Relaxed point defects in ScPt3 (Pm-3m)

Each is one defect in a periodic cell, named by the atoms that it adds and removes. Nearby atoms may have rearranged, and its site needn't be the most stable one. Unless it was free, the lattice is the bulk crystal's, which may come from another functional.

One Sc vacancy (Pt36Sc11), relaxed in PBEsol:
47
Lattice="3.9515 7.903 3.9515 3.9515 3.9515 -7.903 -7.903 3.9515 3.9515" pbc="T T T"
Pt 2.005 3.952 -5.956
Pt 3.953 5.897 -5.959
Pt 1.976 1.976 -3.952
Sc 0 3.952 -3.952
Pt 1.981 5.924 -3.959
Pt -2.004 5.955 -3.951
Sc -0.007 7.901 -3.954
Sc 3.975 7.903 -3.975
Pt 5.959 9.909 -3.953
Pt 1.971 3.949 -1.971
Pt -1.976 3.952 -1.976
Pt -0.004 5.932 -1.98
Pt 3.952 5.927 -1.976
Pt -3.951 5.955 -2.004
Pt -2.006 7.9 -2.006
Pt 1.982 7.903 -1.982
Pt -0.004 9.87 -1.977
Pt 3.959 9.882 -1.981
Pt 1.971 11.857 -1.971
Pt 0 1.948 -1.947
Pt -1.947 1.948 0
Sc 0 3.947 0
Sc -3.952 3.952 0
Pt -1.98 5.932 -0.004
Pt 1.977 5.936 0.004
Sc -3.954 7.901 -0.007
Sc 0 7.903 0
Sc 3.954 7.905 0.007
Pt -1.977 9.87 -0.004
Pt 1.98 9.874 0.004
Sc 0 11.859 0
Pt -3.952 1.976 1.976
Pt -1.971 3.949 1.971
Pt -5.956 3.952 2.005
Pt 1.976 3.952 1.976
Pt -3.959 5.924 1.981
Pt 0.004 5.936 1.977
Pt -1.982 7.903 1.982
Pt 2.006 7.906 2.006
Pt 0.004 9.874 1.98
Pt -1.971 11.857 1.971
Pt -5.959 5.897 3.953
Pt -1.976 5.927 3.952
Sc -3.975 7.903 3.975
Sc 0.007 7.905 3.954
Pt -1.981 9.882 3.959
Pt -3.953 9.909 5.959

One Pt vacancy (Pt35Sc12), relaxed in PBEsol:
47
Lattice="3.9515 7.903 3.9515 3.9515 3.9515 -7.903 -7.903 3.9515 3.9515" pbc="T T T"
Sc 3.95 4.018 -7.833
Pt 1.955 3.973 -5.928
Pt -0.005 5.93 -5.923
Pt 1.974 1.992 -3.964
Pt 1.959 5.924 -3.977
Sc 3.954 7.836 -4.022
Sc 0 7.903 -3.952
Pt 5.927 9.879 -3.952
Pt -1.978 5.944 -3.936
Pt 0.005 1.977 -1.951
Pt -1.971 3.944 -1.954
Pt 1.976 3.952 -1.976
Pt -3.953 5.95 -1.977
Pt 3.947 5.926 -2.001
Pt -1.96 7.926 -1.975
Pt 1.973 7.883 -1.99
Pt 3.94 9.842 -1.992
Pt 0.005 9.876 -1.98
Pt -1.955 11.833 -1.975
Pt 1.976 11.855 -1.976
Pt 0.001 5.888 -1.937
Sc -3.954 7.97 -0.071
Pt -1.981 1.976 0.034
Pt -1.976 5.927 0
Pt 1.977 5.911 0.013
Sc 0.011 7.895 0.005
Sc 3.952 7.903 0
Pt -1.97 9.879 -0.034
Pt 1.977 9.874 0.003
Sc 3.94 11.847 0.003
Sc 0.01 11.862 0.006
Sc 0.003 3.884 0.071
Pt -3.952 5.966 1.937
Pt -1.992 3.928 1.975
Pt -5.924 3.971 1.99
Pt 0.002 5.905 1.977
Pt -1.98 7.91 1.954
Pt 1.981 7.909 1.995
Pt 0 9.879 1.976
Pt -1.981 11.849 1.956
Pt -1.973 5.91 3.936
Sc -3.94 7.911 3.948
Sc -0.01 7.895 3.946
Pt -1.977 9.883 3.948
Sc -0.011 11.863 3.946
Pt -5.911 5.93 3.977
Pt -3.94 9.915 5.944
